Relaxed structures: P-3m1 Ge2Sb2Te5(0001) on F-43m CdSe(111)A

4 cells of Ge2Sb2Te5(0001) on 4 of CdSe(111)A, with [2-1-10] along [10-1]; the film is strained by +1.8% and +1.8% in the plane and −1.8% along its normal. The learned potential PET-MAD placed the film on the substrate, for up to three pairs of terminations. DFT then relaxed up to 6 Å on each side of the interface, with the rest of the substrate held and the rest of the film rigid, and the same atoms of each slab alone.

The interface (28 Cd, 16 Ge, 16 Sb, 28 Se and 40 Te atoms), relaxed in r2SCAN+rVV10:
128
Lattice="8.6421 0 0 -4.3211 7.4843 0 0 0 71.68" pbc="T T F"
Cd 6.511 1.247 7.57
Se -2.155 6.237 8.384
Se -0.073 2.449 8.614
Se 4.424 2.436 8.595
Se 2.168 6.333 8.591
Cd 2.186 3.739 9.282
Cd -2.152 3.947 9.579
Cd -4.139 7.378 9.58
Cd -0.166 7.38 9.572
Se 2.161 3.742 11.998
Se -2.16 3.747 12.198
Se -4.318 7.482 12.198
Se -0.004 7.481 12.195
Cd 2.161 1.247 13.014
Cd 6.482 1.247 13.014
Cd 0 4.989 13.014
Cd 4.321 4.989 13.014
Se 2.161 1.247 15.66
Se 6.482 1.247 15.66
Se 0 4.989 15.66
Se 4.321 4.989 15.66
Cd 0 2.495 16.542
Cd 4.321 2.495 16.542
Cd -2.16 6.237 16.542
Cd 2.16 6.237 16.542
Se 0 2.495 19.188
Se 4.321 2.495 19.188
Se -2.16 6.237 19.188
Se 2.16 6.237 19.188
Cd 0 0 20.07
Cd 4.321 0 20.07
Cd -2.16 3.742 20.07
Cd 2.161 3.742 20.07
Se 0 0 22.716
Se 4.321 0 22.716
Se -2.16 3.742 22.716
Se 2.161 3.742 22.716
Cd 2.161 1.247 23.598
Cd 6.482 1.247 23.598
Cd 0 4.989 23.598
Cd 4.321 4.989 23.598
Se 2.167 1.232 26.233
Se 6.49 1.231 26.233
Se 4.327 4.977 26.233
Se 0.004 4.975 26.275
Cd 4.33 2.479 27.081
Cd 0.009 2.454 27.154
Cd -2.173 6.233 27.156
Cd 2.188 6.231 27.154
Se 0.018 2.208 29.8
Se 4.339 2.472 29.754
Se -2.383 6.349 29.803
Se 2.399 6.34 29.801
Cd -1.982 3.814 29.964
Cd 2.02 3.807 29.967
Cd 0.011 7.279 29.962
Te 4.372 7.391 33.035
Te -2.107 3.649 33.137
Te 2.214 3.648 33.137
Te 0.052 7.389 33.139
Sb 2.141 1.142 34.779
Sb 6.536 1.149 34.784
Sb 0.024 4.908 34.804
Sb 4.344 4.962 34.776
Te 0.053 2.401 36.768
Te 4.375 2.4 36.775
Te -2.11 6.145 36.764
Te 2.214 6.145 36.767
Ge 2.189 3.664 38.425
Ge 6.51 3.664 38.425
Ge 0.029 7.406 38.425
Ge 4.35 7.406 38.425
Te 2.189 1.166 40.12
Te 6.51 1.166 40.12
Te 0.029 4.908 40.12
Te 4.35 4.908 40.12
Ge 0.029 2.416 41.815
Ge 4.35 2.416 41.815
Ge -2.132 6.158 41.815
Ge 2.189 6.158 41.815
Te 2.19 3.661 43.448
Te 6.511 3.661 43.448
Te 0.029 7.403 43.448
Te 4.35 7.403 43.448
Sb 2.189 1.167 45.441
Sb 6.51 1.167 45.441
Sb 0.028 4.91 45.441
Sb 4.349 4.91 45.441
Te 0.029 2.413 47.109
Te 4.35 2.413 47.109
Te -2.131 6.156 47.109
Te 2.19 6.156 47.109
Te 2.189 3.662 50.152
Te 6.51 3.662 50.152
Te 0.028 7.404 50.152
Te 4.349 7.404 50.152
Sb 2.188 1.168 51.82
Sb 6.51 1.168 51.82
Sb 0.028 4.91 51.82
Sb 4.349 4.91 51.82
Te 0.029 2.414 53.813
Te 4.35 2.414 53.813
Te -2.132 6.156 53.813
Te 2.189 6.156 53.813
Ge 2.189 3.664 55.447
Ge 6.51 3.664 55.447
Ge 0.029 7.406 55.447
Ge 4.35 7.406 55.447
Te 2.189 1.166 57.141
Te 6.51 1.166 57.141
Te 0.029 4.908 57.141
Te 4.35 4.908 57.141
Ge 0.029 2.416 58.836
Ge 4.35 2.416 58.836
Ge -2.132 6.158 58.836
Ge 2.189 6.158 58.836
Te 2.192 3.663 60.473
Te 6.513 3.663 60.473
Te 0.031 7.405 60.473
Te 4.352 7.405 60.473
Sb 2.194 1.171 62.457
Sb 6.516 1.171 62.457
Sb 0.034 4.913 62.457
Sb 4.355 4.913 62.457
Te 0.033 2.415 64.127
Te 4.354 2.415 64.127
Te -2.128 6.157 64.127
Te 2.193 6.157 64.127

The strained slab of P-3m1 Ge2Sb2Te5(0001) alone (16 Ge, 16 Sb and 40 Te atoms), relaxed in r2SCAN+rVV10:
72
Lattice="8.6421 0 0 -4.3211 7.4843 0 0 0 44.8" pbc="T T F"
Te -2.087 3.627 6.885
Te 2.234 3.628 6.883
Te -4.249 7.369 6.887
Te 0.072 7.37 6.882
Sb 2.191 1.161 8.558
Sb 6.508 1.159 8.559
Sb 0.031 4.903 8.557
Sb 4.35 4.901 8.559
Te 0.074 2.379 10.535
Te 4.396 2.379 10.537
Te -2.085 6.121 10.535
Te 2.236 6.121 10.537
Ge 2.208 3.645 12.193
Ge 6.529 3.645 12.193
Ge 0.048 7.387 12.193
Ge 4.369 7.387 12.193
Te 2.208 1.148 13.888
Te 6.529 1.148 13.888
Te 0.048 4.89 13.888
Te 4.369 4.89 13.888
Ge 0.048 2.397 15.583
Ge 4.369 2.397 15.583
Ge -2.113 6.139 15.583
Ge 2.208 6.139 15.583
Te 2.208 3.643 17.216
Te 6.53 3.643 17.216
Te 0.048 7.385 17.216
Te 4.369 7.385 17.216
Sb 2.208 1.149 19.209
Sb 6.529 1.149 19.209
Sb 0.047 4.891 19.209
Sb 4.368 4.891 19.209
Te 0.048 2.395 20.877
Te 4.369 2.395 20.877
Te -2.112 6.137 20.877
Te 2.208 6.137 20.877
Te 2.208 3.643 23.92
Te 6.529 3.643 23.92
Te 0.047 7.385 23.92
Te 4.368 7.385 23.92
Sb 2.207 1.149 25.588
Sb 6.528 1.149 25.588
Sb 0.047 4.892 25.588
Sb 4.368 4.892 25.588
Te 0.047 2.396 27.581
Te 4.368 2.396 27.581
Te -2.113 6.138 27.581
Te 2.208 6.138 27.581
Ge 2.208 3.645 29.214
Ge 6.529 3.645 29.214
Ge 0.048 7.387 29.214
Ge 4.369 7.387 29.214
Te 2.208 1.148 30.909
Te 6.529 1.148 30.909
Te 0.048 4.89 30.909
Te 4.369 4.89 30.909
Ge 0.048 2.397 32.604
Ge 4.369 2.397 32.604
Ge -2.113 6.139 32.604
Ge 2.208 6.139 32.604
Te 2.21 3.644 34.241
Te 6.531 3.644 34.241
Te 0.05 7.386 34.241
Te 4.371 7.386 34.241
Sb 2.213 1.153 36.225
Sb 6.534 1.153 36.225
Sb 0.053 4.895 36.225
Sb 4.374 4.895 36.225
Te 0.052 2.397 37.895
Te 4.373 2.397 37.895
Te -2.109 6.139 37.895
Te 2.212 6.139 37.895

The interface (28 Cd, 16 Ge, 16 Sb, 28 Se and 40 Te atoms), relaxed in r2SCAN+rVV10:
128
Lattice="8.6421 0 0 -4.3211 7.4843 0 0 0 69.12" pbc="T T F"
Se 4.333 2.441 6.512
Se -2.095 6.274 6.517
Se 2.122 6.269 6.516
Cd 4.337 0.007 7.585
Cd 2.609 3.998 7.611
Cd 6.061 3.998 7.604
Cd 4.332 6.992 7.604
Se 0.007 0.017 10.195
Se 4.327 0.004 10.241
Se -2.147 3.741 10.198
Se 2.156 3.742 10.199
Cd 2.181 1.246 11.088
Cd 6.475 1.244 11.087
Cd 0.003 5.009 11.088
Cd 4.327 4.996 11.102
Se 2.161 1.247 13.737
Se 6.482 1.247 13.737
Se 0 4.989 13.737
Se 4.321 4.989 13.737
Cd 0 2.495 14.619
Cd 4.321 2.495 14.619
Cd -2.16 6.237 14.619
Cd 2.16 6.237 14.619
Se 0 2.495 17.265
Se 4.321 2.495 17.265
Se -2.16 6.237 17.265
Se 2.16 6.237 17.265
Cd 0 0 18.148
Cd 4.321 0 18.148
Cd -2.16 3.742 18.148
Cd 2.161 3.742 18.148
Se 0 0 20.794
Se 4.321 0 20.794
Se -2.16 3.742 20.794
Se 2.161 3.742 20.794
Cd 2.161 1.247 21.676
Cd 6.482 1.247 21.676
Cd 0 4.989 21.676
Cd 4.321 4.989 21.676
Se 2.161 1.247 24.322
Se 6.482 1.247 24.322
Se 0 4.989 24.322
Se 4.321 4.989 24.322
Cd -0.003 2.486 25.203
Cd 4.33 2.487 25.191
Cd -2.16 6.238 25.207
Cd 2.161 6.248 25.176
Se 4.456 2.407 27.831
Se -0.02 2.507 27.847
Se 2.116 6.24 27.811
Se -2.266 6.283 27.868
Cd 2.259 3.647 28.53
Cd 8.552 0.024 28.797
Cd -2.14 3.822 28.848
Cd -0.056 7.408 28.781
Te 0.2 4.804 30.931
Se 2.986 4.565 30.96
Te 7.962 0.486 31.589
Te 3.42 0.561 31.63
Te 5.787 4.001 31.661
Sb -0.023 2.931 33.037
Sb 2.975 2.985 33.081
Sb -3.012 6.477 33.309
Sb 1.176 6.816 33.421
Te -0.735 5.352 35.199
Te 5.689 1.517 35.298
Te 3.536 5.386 35.256
Te 1.372 1.458 35.47
Ge 3.544 0.288 36.947
Ge 7.865 0.288 36.947
Ge 1.384 4.03 36.947
Ge 5.705 4.03 36.947
Te -0.775 2.781 38.642
Te 3.546 2.781 38.642
Te -2.935 6.524 38.642
Te 1.386 6.524 38.642
Ge 1.384 1.535 40.337
Ge 5.705 1.535 40.337
Ge -0.777 5.277 40.337
Ge 3.544 5.277 40.337
Te 3.546 0.287 41.97
Te 7.867 0.287 41.97
Te 1.386 4.029 41.97
Te 5.707 4.029 41.97
Sb -0.776 2.782 43.963
Sb 3.545 2.782 43.963
Sb -2.937 6.524 43.963
Sb 1.385 6.524 43.963
Te 1.386 1.534 45.63
Te 5.707 1.534 45.63
Te -0.774 5.277 45.63
Te 3.547 5.277 45.63
Te 3.546 0.287 48.674
Te 7.867 0.287 48.674
Te 1.385 4.029 48.674
Te 5.706 4.029 48.674
Sb -0.777 2.782 50.342
Sb 3.544 2.782 50.342
Sb -2.937 6.524 50.342
Sb 1.384 6.524 50.342
Te 1.385 1.534 52.335
Te 5.706 1.534 52.335
Te -0.775 5.276 52.335
Te 3.546 5.276 52.335
Ge 3.544 0.288 53.968
Ge 7.865 0.288 53.968
Ge 1.384 4.03 53.968
Ge 5.705 4.03 53.968
Te -0.775 2.781 55.663
Te 3.546 2.781 55.663
Te -2.935 6.524 55.663
Te 1.386 6.524 55.663
Ge 1.384 1.535 57.358
Ge 5.705 1.535 57.358
Ge -0.777 5.277 57.358
Ge 3.544 5.277 57.358
Te 3.546 0.289 58.995
Te 7.867 0.289 58.995
Te 1.385 4.032 58.995
Te 5.707 4.032 58.995
Sb -0.777 2.788 60.978
Sb 3.544 2.788 60.978
Sb -2.937 6.531 60.978
Sb 1.384 6.531 60.978
Te 1.387 1.538 62.649
Te 5.708 1.538 62.649
Te -0.774 5.28 62.649
Te 3.547 5.28 62.649
